Relaxed structures from a DFT study of these cases:
- tricarbonyl(trimethylenemethane)ruthenium adsorbed on a full inhibitor layer of HCOOH (bound by HCOOH → CHO2* + ½ H2; 5.6 per nm²) on bare TiN(100)
- the reaction [CHO2]* + Ru(tmm)(CO)3 → [CHO2]Ru(tmm)(CO)2* + CO (Ru(tmm)(CO)3 = tricarbonyl(trimethylenemethane)ruthenium) at a full inhibitor layer of HCOOH (bound by HCOOH → CHO2* + ½ H2; 5.6 per nm²) on bare TiN(100)
- the reaction Ru(tmm)(CO)3 → Ru(tmm)(CO)2* + CO* (Ru(tmm)(CO)3 = tricarbonyl(trimethylenemethane)ruthenium) at a full inhibitor layer of HCOOH (bound by HCOOH → CHO2* + ½ H2; 5.6 per nm²) on bare TiN(100)
- tricarbonyl(trimethylenemethane)ruthenium adsorbed on a full inhibitor layer of HCOOH (bound by HCOOH → CHO2* + ½ H2; 5.6 per nm²), less one molecule per cell, on bare TiN(100)
- the reaction Ru(tmm)(CO)3 → Ru(tmm)(CO)2* + CO* (Ru(tmm)(CO)3 = tricarbonyl(trimethylenemethane)ruthenium) at a full inhibitor layer of HCOOH (bound by HCOOH → CHO2* + ½ H2; 5.6 per nm²), less one molecule per cell, on bare TiN(100)
- the reaction [CHO2]* + Ru(tmm)(CO)3 → [CHO2]Ru(tmm)(CO)2* + CO (Ru(tmm)(CO)3 = tricarbonyl(trimethylenemethane)ruthenium) at a full inhibitor layer of HCOOH (bound by HCOOH → CHO2* + ½ H2; 5.6 per nm²), less one molecule per cell, on bare TiN(100)

They can include metastable forms and reference structures, such as a clean host or a free molecule. Learned potentials proposed many of the starting structures, and made any amorphous part.

A slab (C17H16N80O23RuTi80), relaxed in r2SCAN+rVV10 with the first 80 atoms held:
217
Lattice="13.3585 0 0 0 13.3585 0 0 0 30" pbc="T T F"
N 0 0 6
N 6.679 0 6
Ti 4.676 0.668 6
Ti 11.355 0.668 6
N 2.672 1.336 6
N 9.351 1.336 6
Ti 0.668 2.004 6
Ti 7.347 2.004 6
N 5.343 2.672 6
N 12.023 2.672 6
Ti 3.34 3.34 6
Ti 10.019 3.34 6
N 1.336 4.008 6
N 8.015 4.008 6
Ti 6.011 4.676 6
Ti 12.691 4.676 6
N 4.008 5.343 6
N 10.687 5.343 6
Ti 2.004 6.011 6
Ti 8.683 6.011 6
N 0 6.679 6
N 6.679 6.679 6
Ti 4.676 7.347 6
Ti 11.355 7.347 6
N 2.672 8.015 6
N 9.351 8.015 6
Ti 0.668 8.683 6
Ti 7.347 8.683 6
N 5.343 9.351 6
N 12.023 9.351 6
Ti 3.34 10.019 6
Ti 10.019 10.019 6
N 1.336 10.687 6
N 8.015 10.687 6
Ti 6.011 11.355 6
Ti 12.691 11.355 6
N 4.008 12.023 6
N 10.687 12.023 6
Ti 2.004 12.691 6
Ti 8.683 12.691 6
Ti 0 0 8.112
Ti 6.679 0 8.112
N 4.676 0.668 8.112
N 11.355 0.668 8.112
Ti 2.672 1.336 8.112
Ti 9.351 1.336 8.112
N 0.668 2.004 8.112
N 7.347 2.004 8.112
Ti 5.343 2.672 8.112
Ti 12.023 2.672 8.112
N 3.34 3.34 8.112
N 10.019 3.34 8.112
Ti 1.336 4.008 8.112
Ti 8.015 4.008 8.112
N 6.011 4.676 8.112
N 12.691 4.676 8.112
Ti 4.008 5.343 8.112
Ti 10.687 5.343 8.112
N 2.004 6.011 8.112
N 8.683 6.011 8.112
Ti 0 6.679 8.112
Ti 6.679 6.679 8.112
N 4.676 7.347 8.112
N 11.355 7.347 8.112
Ti 2.672 8.015 8.112
Ti 9.351 8.015 8.112
N 0.668 8.683 8.112
N 7.347 8.683 8.112
Ti 5.343 9.351 8.112
Ti 12.023 9.351 8.112
N 3.34 10.019 8.112
N 10.019 10.019 8.112
Ti 1.336 10.687 8.112
Ti 8.015 10.687 8.112
N 6.011 11.355 8.112
N 12.691 11.355 8.112
Ti 4.008 12.023 8.112
Ti 10.687 12.023 8.112
N 2.004 12.691 8.112
N 8.683 12.691 8.112
Ti 4.669 0.666 10.217
Ti 11.352 0.666 10.215
N 2.671 1.34 10.248
Ti 0.668 2.008 10.215
Ti 7.355 2.007 10.219
Ti 3.35 3.345 10.22
Ti 10.029 3.337 10.225
Ti 6.021 4.673 10.218
Ti 12.692 4.68 10.25
Ti 2.007 6.01 10.223
Ti 8.693 6.01 10.24
Ti 11.361 7.343 10.241
Ti 4.673 7.353 10.222
Ti 0.661 8.687 10.235
Ti 7.349 8.679 10.224
Ti 3.333 10.018 10.227
Ti 10.015 10.019 10.223
Ti 12.686 11.35 10.233
Ti 5.999 11.359 10.219
Ti 1.997 12.693 10.219
Ti 8.672 12.685 10.22
N 6.674 0.003 10.251
N 9.351 1.332 10.252
N 5.349 2.669 10.252
N 12.026 2.674 10.256
N 1.339 4.009 10.253
N 8.024 4.007 10.26
N 4.015 5.346 10.253
N 10.693 5.341 10.276
N 0.004 6.679 10.264
N 6.681 6.678 10.254
N 2.668 8.017 10.255
N 9.355 8.013 10.257
N 5.342 9.353 10.255
N 12.018 9.35 10.265
N 1.331 10.689 10.26
N 8.006 10.685 10.253
N 3.999 12.023 10.253
N 10.682 12.021 10.254
N 13.354 13.357 10.251
N 11.348 0.658 12.245
N 0.676 2.008 12.245
N 4.646 0.662 12.283
N 7.377 2.01 12.29
N 3.383 3.35 12.282
N 10.04 3.31 12.3
N 6.032 4.651 12.278
N 2.03 5.988 12.286
N 8.68 6.034 12.304
N 11.37 7.323 12.312
N 4.666 7.37 12.293
N 0.654 8.712 12.304
N 7.354 8.663 12.293
N 3.346 10.001 12.298
N 9.995 10.043 12.281
N 5.984 11.382 12.287
N 1.983 12.721 12.286
N 8.64 12.676 12.277
Ti 6.659 0.007 12.36
Ti 13.349 -0.001 12.357
Ti 2.671 1.347 12.352
Ti 9.357 1.323 12.364
Ti 5.357 2.67 12.362
Ti 12.033 2.668 12.368
Ti 1.35 4.006 12.36
Ti 8.029 3.986 12.374
N 12.703 4.668 12.397
Ti 4.027 5.34 12.362
Ti 10.711 5.324 12.39
Ti 0.013 6.678 12.377
Ti 6.673 6.682 12.357
Ti 2.679 8.02 12.362
Ti 9.353 8.018 12.365
Ti 5.341 9.356 12.367
Ti 12.014 9.358 12.387
Ti 1.323 10.696 12.379
Ti 7.988 10.692 12.361
N 12.68 11.36 12.364
Ti 3.986 12.026 12.365
Ti 10.671 12.019 12.365
O 6.489 0.316 14.381
O 13.197 0.305 14.379
O 9.442 0.956 14.369
O 2.573 1.676 14.38
O 12.183 2.315 14.378
O 5.534 2.357 14.382
O 1.618 3.714 14.374
O 8.257 4.219 14.379
O 4.352 5.473 14.385
O 6.343 6.527 14.382
O 0.383 6.855 14.387
O 2.397 7.86 14.386
O 9.618 8.231 14.385
O 11.638 9.23 14.401
O 5.66 9.53 14.386
O 7.663 10.564 14.383
O 1.656 10.874 14.392
O 3.664 11.898 14.385
O 10.417 12.287 14.376
O 10.265 5.247 14.532
C 9.004 5.155 14.783
C 6.019 1.34 14.943
C 12.672 1.302 14.939
C 2.164 2.73 14.934
C 5.351 5.992 14.946
C 1.395 7.35 14.95
C 6.657 10.056 14.946
C 2.657 11.393 14.949
C 9.842 13.261 14.931
C 10.596 8.79 14.952
H 8.535 6 15.294
H 13.248 4.871 15.622
H 6.034 1.346 16.041
H 12.633 1.285 16.038
H 2.289 2.795 16.024
H 5.362 5.978 16.045
H 1.399 7.333 16.049
H 10.529 8.902 16.041
H 6.649 10.074 16.044
H 2.653 11.409 16.048
H 9.688 13.194 16.014
H 12.296 7.126 16.182
C 12.892 4.541 16.587
Ru 10.681 4.879 16.826
C 10.199 3.066 16.948
H 13.207 3.557 16.914
C 11.955 6.718 17.125
O 9.991 1.964 17.216
C 12.51 5.487 17.577
C 9.109 5.553 17.612
H 11.572 7.414 17.862
O 8.215 5.961 18.215
C 11.776 4.894 18.672
H 12.073 3.912 19.022
H 11.36 5.547 19.43
O 7.421 2.356 21.946
C 6.568 2.671 22.609

A slab (C16H16N80O22RuTi80), relaxed in r2SCAN+rVV10 with the first 80 atoms held:
215
Lattice="13.3585 0 0 0 13.3585 0 0 0 30" pbc="T T F"
N 0 0 6
N 6.679 0 6
Ti 4.676 0.668 6
Ti 11.355 0.668 6
N 2.672 1.336 6
N 9.351 1.336 6
Ti 0.668 2.004 6
Ti 7.347 2.004 6
N 5.343 2.672 6
N 12.023 2.672 6
Ti 3.34 3.34 6
Ti 10.019 3.34 6
N 1.336 4.008 6
N 8.015 4.008 6
Ti 6.011 4.676 6
Ti 12.691 4.676 6
N 4.008 5.343 6
N 10.687 5.343 6
Ti 2.004 6.011 6
Ti 8.683 6.011 6
N 0 6.679 6
N 6.679 6.679 6
Ti 4.676 7.347 6
Ti 11.355 7.347 6
N 2.672 8.015 6
N 9.351 8.015 6
Ti 0.668 8.683 6
Ti 7.347 8.683 6
N 5.343 9.351 6
N 12.023 9.351 6
Ti 3.34 10.019 6
Ti 10.019 10.019 6
N 1.336 10.687 6
N 8.015 10.687 6
Ti 6.011 11.355 6
Ti 12.691 11.355 6
N 4.008 12.023 6
N 10.687 12.023 6
Ti 2.004 12.691 6
Ti 8.683 12.691 6
Ti 0 0 8.112
Ti 6.679 0 8.112
N 4.676 0.668 8.112
N 11.355 0.668 8.112
Ti 2.672 1.336 8.112
Ti 9.351 1.336 8.112
N 0.668 2.004 8.112
N 7.347 2.004 8.112
Ti 5.343 2.672 8.112
Ti 12.023 2.672 8.112
N 3.34 3.34 8.112
N 10.019 3.34 8.112
Ti 1.336 4.008 8.112
Ti 8.015 4.008 8.112
N 6.011 4.676 8.112
N 12.691 4.676 8.112
Ti 4.008 5.343 8.112
Ti 10.687 5.343 8.112
N 2.004 6.011 8.112
N 8.683 6.011 8.112
Ti 0 6.679 8.112
Ti 6.679 6.679 8.112
N 4.676 7.347 8.112
N 11.355 7.347 8.112
Ti 2.672 8.015 8.112
Ti 9.351 8.015 8.112
N 0.668 8.683 8.112
N 7.347 8.683 8.112
Ti 5.343 9.351 8.112
Ti 12.023 9.351 8.112
N 3.34 10.019 8.112
N 10.019 10.019 8.112
Ti 1.336 10.687 8.112
Ti 8.015 10.687 8.112
N 6.011 11.355 8.112
N 12.691 11.355 8.112
Ti 4.008 12.023 8.112
Ti 10.687 12.023 8.112
N 2.004 12.691 8.112
N 8.683 12.691 8.112
Ti 4.669 0.666 10.216
Ti 11.352 0.666 10.215
N 2.671 1.34 10.248
Ti 0.668 2.008 10.215
Ti 7.356 2.008 10.219
Ti 3.35 3.345 10.22
Ti 10.029 3.337 10.225
Ti 6.021 4.672 10.218
Ti 12.692 4.68 10.25
Ti 2.007 6.01 10.223
Ti 8.693 6.01 10.24
Ti 11.361 7.343 10.241
Ti 4.674 7.353 10.222
Ti 0.661 8.687 10.235
Ti 7.349 8.678 10.223
Ti 3.333 10.018 10.227
Ti 10.015 10.019 10.222
Ti 12.686 11.35 10.233
Ti 5.999 11.358 10.219
Ti 1.997 12.693 10.219
Ti 8.672 12.685 10.22
N 6.674 0.003 10.251
N 9.351 1.332 10.252
N 5.349 2.668 10.252
N 12.026 2.674 10.256
N 1.339 4.009 10.253
N 8.024 4.007 10.26
N 4.015 5.346 10.253
N 10.693 5.341 10.276
N 0.004 6.679 10.265
N 6.681 6.678 10.254
N 2.668 8.016 10.255
N 9.355 8.013 10.258
N 5.342 9.353 10.255
N 12.018 9.35 10.265
N 1.331 10.689 10.26
N 8.006 10.685 10.253
N 3.999 12.023 10.253
N 10.682 12.021 10.253
N 13.355 13.357 10.251
N 11.348 0.658 12.245
N 0.676 2.008 12.245
N 4.645 0.662 12.283
N 7.377 2.01 12.29
N 3.383 3.35 12.281
N 10.04 3.309 12.3
N 6.031 4.651 12.279
N 2.03 5.989 12.286
N 8.68 6.034 12.304
N 11.37 7.323 12.312
N 4.666 7.37 12.293
N 0.654 8.712 12.304
N 7.354 8.663 12.293
N 3.346 10.002 12.297
N 9.995 10.043 12.281
N 5.984 11.381 12.286
N 1.984 12.721 12.286
N 8.641 12.676 12.276
Ti 6.66 0.006 12.359
Ti 13.349 -0.001 12.357
Ti 2.671 1.347 12.352
Ti 9.357 1.322 12.365
Ti 5.358 2.669 12.362
Ti 12.034 2.667 12.368
Ti 1.35 4.006 12.36
Ti 8.029 3.986 12.374
N 12.703 4.668 12.397
Ti 4.027 5.34 12.362
Ti 10.711 5.324 12.39
Ti 0.013 6.678 12.377
Ti 6.673 6.682 12.357
Ti 2.679 8.02 12.362
Ti 9.353 8.018 12.366
Ti 5.341 9.356 12.367
Ti 12.014 9.358 12.386
Ti 1.323 10.696 12.379
Ti 7.989 10.691 12.361
N 12.68 11.36 12.364
Ti 3.986 12.026 12.365
Ti 10.672 12.019 12.365
O 6.487 0.314 14.38
O 13.197 0.305 14.379
O 9.442 0.954 14.37
O 2.574 1.676 14.38
O 12.184 2.315 14.377
O 5.533 2.355 14.382
O 1.619 3.714 14.374
O 8.256 4.22 14.38
O 4.351 5.473 14.384
O 6.342 6.526 14.382
O 0.382 6.857 14.387
O 2.397 7.86 14.386
O 9.618 8.234 14.386
O 11.638 9.233 14.4
O 5.658 9.533 14.387
O 7.661 10.567 14.383
O 1.657 10.875 14.393
O 3.665 11.899 14.385
O 10.417 12.286 14.375
O 10.264 5.246 14.534
C 9.005 5.152 14.789
C 6.015 1.336 14.943
C 12.672 1.302 14.938
C 2.167 2.73 14.933
C 5.351 5.992 14.946
C 1.395 7.352 14.95
C 6.653 10.064 14.946
C 2.658 11.395 14.949
C 9.842 13.259 14.931
C 10.595 8.796 14.951
H 8.537 5.993 15.308
H 13.245 4.88 15.614
H 6.024 1.339 16.041
H 12.633 1.285 16.038
H 2.293 2.796 16.024
H 5.361 5.978 16.045
H 1.398 7.335 16.049
H 10.525 8.915 16.039
H 6.64 10.092 16.044
H 2.653 11.412 16.048
H 9.685 13.19 16.013
H 12.287 7.129 16.186
C 12.896 4.545 16.58
Ru 10.685 4.87 16.828
C 10.219 3.055 16.947
H 13.219 3.562 16.903
C 11.95 6.716 17.129
O 10.022 1.951 17.217
C 9.111 5.524 17.628
C 12.514 5.486 17.574
H 11.566 7.407 17.869
O 8.218 5.91 18.245
C 11.786 4.886 18.67
H 12.091 3.905 19.016
H 11.37 5.536 19.431

A slab (C16H15N80O21RuTi80), relaxed in r2SCAN+rVV10 with the first 80 atoms held:
213
Lattice="13.3585 0 0 0 13.3585 0 0 0 27.5" pbc="T T F"
N 0 0 6
N 6.679 0 6
Ti 4.676 0.668 6
Ti 11.355 0.668 6
N 2.672 1.336 6
N 9.351 1.336 6
Ti 0.668 2.004 6
Ti 7.347 2.004 6
N 5.343 2.672 6
N 12.023 2.672 6
Ti 3.34 3.34 6
Ti 10.019 3.34 6
N 1.336 4.008 6
N 8.015 4.008 6
Ti 6.011 4.676 6
Ti 12.691 4.676 6
N 4.008 5.343 6
N 10.687 5.343 6
Ti 2.004 6.011 6
Ti 8.683 6.011 6
N 0 6.679 6
N 6.679 6.679 6
Ti 4.676 7.347 6
Ti 11.355 7.347 6
N 2.672 8.015 6
N 9.351 8.015 6
Ti 0.668 8.683 6
Ti 7.347 8.683 6
N 5.343 9.351 6
N 12.023 9.351 6
Ti 3.34 10.019 6
Ti 10.019 10.019 6
N 1.336 10.687 6
N 8.015 10.687 6
Ti 6.011 11.355 6
Ti 12.691 11.355 6
N 4.008 12.023 6
N 10.687 12.023 6
Ti 2.004 12.691 6
Ti 8.683 12.691 6
Ti 0 0 8.112
Ti 6.679 0 8.112
N 4.676 0.668 8.112
N 11.355 0.668 8.112
Ti 2.672 1.336 8.112
Ti 9.351 1.336 8.112
N 0.668 2.004 8.112
N 7.347 2.004 8.112
Ti 5.343 2.672 8.112
Ti 12.023 2.672 8.112
N 3.34 3.34 8.112
N 10.019 3.34 8.112
Ti 1.336 4.008 8.112
Ti 8.015 4.008 8.112
N 6.011 4.676 8.112
N 12.691 4.676 8.112
Ti 4.008 5.343 8.112
Ti 10.687 5.343 8.112
N 2.004 6.011 8.112
N 8.683 6.011 8.112
Ti 0 6.679 8.112
Ti 6.679 6.679 8.112
N 4.676 7.347 8.112
N 11.355 7.347 8.112
Ti 2.672 8.015 8.112
Ti 9.351 8.015 8.112
N 0.668 8.683 8.112
N 7.347 8.683 8.112
Ti 5.343 9.351 8.112
Ti 12.023 9.351 8.112
N 3.34 10.019 8.112
N 10.019 10.019 8.112
Ti 1.336 10.687 8.112
Ti 8.015 10.687 8.112
N 6.011 11.355 8.112
N 12.691 11.355 8.112
Ti 4.008 12.023 8.112
Ti 10.687 12.023 8.112
N 2.004 12.691 8.112
N 8.683 12.691 8.112
Ti 11.341 0.648 10.214
Ti 4.665 0.67 10.223
N 9.35 1.333 10.246
Ti 0.69 2.006 10.215
Ti 7.353 2.002 10.221
N 12.025 2.673 10.229
Ti 3.347 3.346 10.227
Ti 10.004 3.346 10.212
Ti 6.024 4.671 10.225
Ti 12.701 4.699 10.232
Ti 2.009 6.005 10.229
Ti 8.688 6.017 10.23
Ti 11.358 7.346 10.235
Ti 4.674 7.35 10.228
Ti 0.662 8.681 10.237
Ti 7.349 8.679 10.228
Ti 3.335 10.014 10.229
Ti 10.015 10.027 10.231
Ti 12.686 11.345 10.245
Ti 6.003 11.359 10.223
Ti 2.004 12.69 10.223
Ti 8.673 12.686 10.225
N 13.356 13.357 10.228
N 6.673 0.003 10.255
N 2.674 1.339 10.25
N 5.348 2.67 10.255
N 1.34 4.009 10.256
N 8.017 4.01 10.253
N 4.016 5.344 10.258
N 10.691 5.344 10.259
N 0.005 6.683 10.264
N 6.68 6.678 10.259
N 2.669 8.013 10.26
N 9.355 8.018 10.26
N 5.343 9.352 10.257
N 12.018 9.35 10.265
N 1.332 10.686 10.259
N 8.008 10.686 10.257
N 4.003 12.022 10.251
N 10.682 12.019 10.255
Ti 12.029 2.678 12.202
N 4.646 0.662 12.294
N 11.37 0.685 12.286
Ti 9.364 1.326 12.349
N 0.644 2.002 12.288
N 7.376 2.011 12.291
N 3.37 3.346 12.301
N 10.041 3.312 12.286
N 6.035 4.65 12.291
N 2.025 5.985 12.296
N 8.679 6.03 12.304
N 11.369 7.322 12.305
N 4.667 7.368 12.3
N 0.655 8.708 12.305
N 7.357 8.662 12.299
N 3.347 9.998 12.299
N 9.997 10.045 12.299
N 5.989 11.381 12.289
N 1.989 12.716 12.289
N 8.649 12.686 12.298
Ti 13.347 13.357 12.259
Ti 6.665 0.008 12.366
Ti 2.659 1.35 12.358
Ti 5.359 2.664 12.366
Ti 1.344 3.996 12.371
Ti 8.038 4 12.364
N 12.695 4.663 12.37
Ti 4.026 5.337 12.368
Ti 10.693 5.334 12.376
Ti 0.005 6.668 12.383
Ti 6.683 6.676 12.37
Ti 2.669 8.012 12.372
Ti 9.356 8.017 12.37
Ti 5.341 9.354 12.367
Ti 12.016 9.368 12.38
Ti 1.334 10.694 12.367
Ti 7.995 10.691 12.367
N 12.682 11.358 12.371
Ti 3.987 12.033 12.356
Ti 10.671 12.035 12.363
O 6.499 0.32 14.395
O 9.515 1.041 14.397
O 2.509 1.645 14.407
O 5.523 2.353 14.392
O 1.522 3.676 14.412
O 8.344 4.143 14.393
O 10.373 5.129 14.406
O 4.355 5.474 14.393
O 6.362 6.503 14.394
O 0.344 6.831 14.404
O 2.358 7.847 14.4
O 9.678 8.164 14.4
O 11.681 9.204 14.419
O 5.662 9.522 14.393
O 7.671 10.549 14.396
O 1.689 10.852 14.401
O 3.707 11.859 14.39
O 10.465 12.351 14.41
O 13.307 0.019 14.507
C 2.726 11.309 14.95
C 9.944 -0.001 14.958
C 6.007 1.336 14.952
C 2.052 2.678 14.965
C 9.352 4.641 14.958
C 5.364 5.979 14.952
C 1.354 7.333 14.959
C 10.682 8.663 14.966
C 6.663 10.039 14.952
C 13.276 13.121 15.63
H 2.775 11.224 16.045
H 6 1.334 16.051
H 2.114 2.706 16.064
H 9.344 4.645 16.057
H 5.373 5.96 16.051
H 1.361 7.322 16.059
H 10.69 8.627 16.066
H 6.658 10.047 16.052
H 9.868 13.331 16.055
H 13.31 10.136 16.224
H 11.083 11.147 16.478
C 0.191 10.477 17.224
C 11.366 11.46 17.477
Ru 13.241 12.692 17.471
H 1.123 10.124 17.65
C 1.703 13.182 17.822
O 2.792 0.101 18.036
C 12.428 0.957 18.083
C 12.494 10.853 18.11
H 10.581 11.869 18.102
O 11.908 1.906 18.454
C 12.91 11.476 19.329
H 0.468 11.141 19.8
H 12.156 11.885 19.99

A slab (C16H15N80O21RuTi80), relaxed in r2SCAN+rVV10 with the first 80 atoms held:
213
Lattice="13.3585 0 0 0 13.3585 0 0 0 27.5" pbc="T T F"
N 0 0 6
N 6.679 0 6
Ti 4.676 0.668 6
Ti 11.355 0.668 6
N 2.672 1.336 6
N 9.351 1.336 6
Ti 0.668 2.004 6
Ti 7.347 2.004 6
N 5.343 2.672 6
N 12.023 2.672 6
Ti 3.34 3.34 6
Ti 10.019 3.34 6
N 1.336 4.008 6
N 8.015 4.008 6
Ti 6.011 4.676 6
Ti 12.691 4.676 6
N 4.008 5.343 6
N 10.687 5.343 6
Ti 2.004 6.011 6
Ti 8.683 6.011 6
N 0 6.679 6
N 6.679 6.679 6
Ti 4.676 7.347 6
Ti 11.355 7.347 6
N 2.672 8.015 6
N 9.351 8.015 6
Ti 0.668 8.683 6
Ti 7.347 8.683 6
N 5.343 9.351 6
N 12.023 9.351 6
Ti 3.34 10.019 6
Ti 10.019 10.019 6
N 1.336 10.687 6
N 8.015 10.687 6
Ti 6.011 11.355 6
Ti 12.691 11.355 6
N 4.008 12.023 6
N 10.687 12.023 6
Ti 2.004 12.691 6
Ti 8.683 12.691 6
Ti 0 0 8.112
Ti 6.679 0 8.112
N 4.676 0.668 8.112
N 11.355 0.668 8.112
Ti 2.672 1.336 8.112
Ti 9.351 1.336 8.112
N 0.668 2.004 8.112
N 7.347 2.004 8.112
Ti 5.343 2.672 8.112
Ti 12.023 2.672 8.112
N 3.34 3.34 8.112
N 10.019 3.34 8.112
Ti 1.336 4.008 8.112
Ti 8.015 4.008 8.112
N 6.011 4.676 8.112
N 12.691 4.676 8.112
Ti 4.008 5.343 8.112
Ti 10.687 5.343 8.112
N 2.004 6.011 8.112
N 8.683 6.011 8.112
Ti 0 6.679 8.112
Ti 6.679 6.679 8.112
N 4.676 7.347 8.112
N 11.355 7.347 8.112
Ti 2.672 8.015 8.112
Ti 9.351 8.015 8.112
N 0.668 8.683 8.112
N 7.347 8.683 8.112
Ti 5.343 9.351 8.112
Ti 12.023 9.351 8.112
N 3.34 10.019 8.112
N 10.019 10.019 8.112
Ti 1.336 10.687 8.112
Ti 8.015 10.687 8.112
N 6.011 11.355 8.112
N 12.691 11.355 8.112
Ti 4.008 12.023 8.112
Ti 10.687 12.023 8.112
N 2.004 12.691 8.112
N 8.683 12.691 8.112
Ti 11.341 0.649 10.213
Ti 4.665 0.67 10.223
N 2.675 1.339 10.25
N 9.35 1.333 10.246
Ti 0.69 2.006 10.215
Ti 7.354 2.002 10.221
N 12.025 2.673 10.229
Ti 3.348 3.346 10.226
Ti 10.004 3.345 10.211
Ti 6.024 4.67 10.224
Ti 12.701 4.699 10.232
Ti 2.01 6.005 10.229
Ti 8.688 6.018 10.229
Ti 11.359 7.346 10.235
Ti 4.674 7.351 10.227
Ti 0.662 8.681 10.236
Ti 7.349 8.678 10.227
Ti 3.335 10.013 10.228
Ti 10.015 10.027 10.23
Ti 12.686 11.344 10.244
Ti 6.002 11.359 10.223
Ti 2.005 12.69 10.221
Ti 8.673 12.686 10.224
N 13.356 13.357 10.23
N 6.673 0.003 10.254
N 5.348 2.67 10.255
N 1.34 4.009 10.256
N 8.017 4.01 10.253
N 4.016 5.344 10.258
N 10.691 5.343 10.259
N 0.005 6.683 10.264
N 6.68 6.678 10.258
N 2.669 8.013 10.26
N 9.355 8.018 10.26
N 12.018 9.35 10.264
N 5.343 9.352 10.257
N 1.332 10.686 10.259
N 8.008 10.685 10.257
N 4.003 12.022 10.251
N 10.682 12.019 10.254
Ti 12.029 2.677 12.201
N 4.646 0.662 12.292
N 11.371 0.685 12.286
Ti 9.362 1.327 12.349
N 0.644 2.001 12.287
N 7.376 2.01 12.29
N 3.371 3.346 12.301
N 10.042 3.312 12.285
N 6.036 4.65 12.291
N 2.025 5.985 12.296
N 8.679 6.03 12.303
N 11.369 7.322 12.304
N 4.667 7.367 12.299
N 0.655 8.708 12.304
N 7.357 8.662 12.299
N 3.347 9.998 12.299
N 9.997 10.045 12.299
N 5.989 11.38 12.288
N 1.989 12.716 12.288
N 8.649 12.687 12.297
Ti 13.349 13.356 12.26
Ti 6.666 0.007 12.365
Ti 2.66 1.35 12.358
Ti 5.359 2.664 12.366
Ti 1.344 3.996 12.371
Ti 8.038 4.001 12.364
N 12.696 4.663 12.369
Ti 4.026 5.338 12.368
Ti 10.693 5.334 12.375
Ti 0.006 6.668 12.382
Ti 6.682 6.676 12.369
Ti 2.669 8.012 12.372
Ti 9.356 8.017 12.37
Ti 5.341 9.355 12.367
Ti 12.015 9.367 12.38
Ti 1.335 10.693 12.368
Ti 7.996 10.69 12.367
N 12.682 11.358 12.371
Ti 3.987 12.032 12.357
Ti 10.671 12.035 12.362
O 6.498 0.317 14.393
O 9.514 1.041 14.397
O 2.509 1.646 14.406
O 5.523 2.35 14.393
O 1.522 3.676 14.411
O 8.345 4.144 14.393
O 10.373 5.13 14.405
O 4.355 5.475 14.393
O 6.362 6.505 14.393
O 0.344 6.831 14.404
O 2.358 7.847 14.4
O 9.678 8.159 14.399
O 11.68 9.2 14.418
O 5.662 9.524 14.393
O 7.671 10.551 14.395
O 1.688 10.855 14.4
O 3.706 11.863 14.39
O 10.463 12.352 14.407
O 13.307 0.019 14.519
C 2.723 11.316 14.95
C 9.942 -0.001 14.957
C 6.005 1.331 14.952
C 2.052 2.678 14.964
C 9.352 4.642 14.957
C 5.363 5.982 14.951
C 1.354 7.332 14.959
C 10.684 8.655 14.965
C 6.662 10.043 14.952
C 13.263 13.108 15.64
H 2.767 11.239 16.046
H 5.994 1.326 16.051
H 2.113 2.705 16.063
H 9.344 4.648 16.057
H 5.37 5.967 16.05
H 1.361 7.321 16.059
H 10.696 8.613 16.064
H 6.655 10.056 16.051
H 9.866 13.328 16.054
H 13.318 10.116 16.195
H 11.077 11.107 16.427
C 0.179 10.445 17.204
C 11.341 11.405 17.434
Ru 13.204 12.653 17.475
H 1.108 10.096 17.641
C 1.656 13.157 17.86
O 2.739 0.078 18.099
C 12.364 0.902 18.098
C 12.464 10.798 18.077
H 10.542 11.796 18.054
O 11.823 1.837 18.475
C 12.855 11.409 19.311
H 0.407 11.075 19.793
H 12.085 11.799 19.966
